Relaxed surfaces of Si (Fd-3m)

Miller indices refer to the conventional cell with roughly a = 5.4 Å. A slab's termination, or an adsorbate's site, needn't be the most stable one. Unless it was free, the lattice is the bulk crystal's, which may come from another functional.

A (100) slab (Si24), relaxed in r2SCAN:
24
Lattice="3.8497 0 0 0 7.6994 0 0 0 28.6918" pbc="T T F"
Si 3.843 2.402 6.809
Si 3.843 4.591 7.452
Si 1.918 2.035 8.167
Si 1.918 5.659 8.197
Si 1.918 0.005 9.426
Si 1.918 3.793 9.731
Si 3.843 7.677 10.828
Si 3.843 3.866 11.057
Si 3.843 1.868 12.269
Si 3.843 5.828 12.33
Si 1.918 1.88 13.62
Si 1.918 5.81 13.698
Si 1.918 3.806 14.979
Si 1.918 0.037 15.057
Si 3.843 3.788 16.347
Si 3.843 0.049 16.408
Si 3.843 5.75 17.62
Si 3.843 1.94 17.849
Si 1.918 5.824 18.946
Si 1.918 1.912 19.251
Si 1.918 3.958 20.48
Si 1.918 7.582 20.51
Si 3.843 5.025 21.225
Si 3.843 7.215 21.868

A (111) slab (Si10), relaxed in r2SCAN:
10
Lattice="3.8497 0 0 -1.9248 3.3339 0 0 0 27.0789" pbc="T T F"
Si 1.925 1.111 7.014
Si 0 0 7.634
Si 0 0 10.016
Si 0 2.223 10.786
Si 0 2.223 13.148
Si 1.925 1.111 13.931
Si 1.925 1.111 16.293
Si 0 0 17.063
Si 0 0 19.445
Si 0 2.223 20.065

A (211) slab (Si28), relaxed in r2SCAN:
28
Lattice="3.8497 0 0 0 9.4298 0 0 0 29.2783" pbc="T T F"
Si 1.925 1.632 7.732
Si 0 7.29 7.857
Si 0 0.286 7.996
Si 1.925 6.323 8.848
Si 1.925 3.778 9.036
Si 0 0.845 10.305
Si 0 3.198 10.275
Si 1.925 7.013 11.178
Si 1.925 9.387 11.329
Si 0 6.312 12.358
Si 0 3.974 12.465
Si 1.925 3.141 13.532
Si 1.925 0.767 13.565
Si 0 7.081 14.595
Si 0 9.421 14.684
Si 1.925 3.931 15.746
Si 1.925 6.305 15.714
Si 0 3.098 16.814
Si 0 0.76 16.921
Si 1.925 7.115 17.949
Si 1.925 0.059 18.1
Si 0 3.875 19.003
Si 0 6.228 18.973
Si 1.925 3.295 20.242
Si 1.925 0.749 20.431
Si 0 6.786 21.282
Si 0 9.212 21.422
Si 1.925 5.441 21.546

A (211) slab (Si28), relaxed in r2SCAN:
28
Lattice="3.8497 0 0 0 9.4298 0 0 0 29.2783" pbc="T T F"
Si 1.925 1.878 7.237
Si 0 0.593 7.828
Si 0 7.727 8.383
Si 1.925 6.398 8.929
Si 1.925 3.742 8.957
Si 0 0.776 10.231
Si 0 3.177 10.222
Si 1.925 7.046 11.256
Si 1.925 9.413 11.325
Si 0 3.942 12.434
Si 0 6.285 12.39
Si 1.925 3.146 13.531
Si 1.925 0.785 13.551
Si 0 7.076 14.616
Si 0 9.427 14.662
Si 1.925 3.926 15.748
Si 1.925 6.288 15.727
Si 0 3.131 16.845
Si 0 0.787 16.888
Si 1.925 0.026 18.022
Si 1.925 7.089 17.953
Si 0 6.296 19.047
Si 0 3.896 19.056
Si 1.925 0.674 20.349
Si 1.925 3.33 20.321
Si 0 8.775 20.895
Si 0 6.479 21.45
Si 1.925 5.194 22.041

A (110) slab (Si16), relaxed in r2SCAN:
16
Lattice="3.8497 0 0 0 5.4443 0 0 0 27.1939" pbc="T T F"
Si 1.913 1.43 6.683
Si 3.838 0.322 7.387
Si 1.913 2.615 8.742
Si 3.838 3.957 8.814
Si 1.913 1.295 10.701
Si 3.838 5.375 10.726
Si 1.913 2.647 12.635
Si 3.838 4.006 12.651
Si 1.913 1.284 14.558
Si 3.838 5.369 14.574
Si 1.913 2.653 16.483
Si 3.838 4.017 16.507
Si 1.913 1.235 18.395
Si 3.838 5.338 18.467
Si 1.913 3.044 19.822
Si 3.838 4.152 20.526
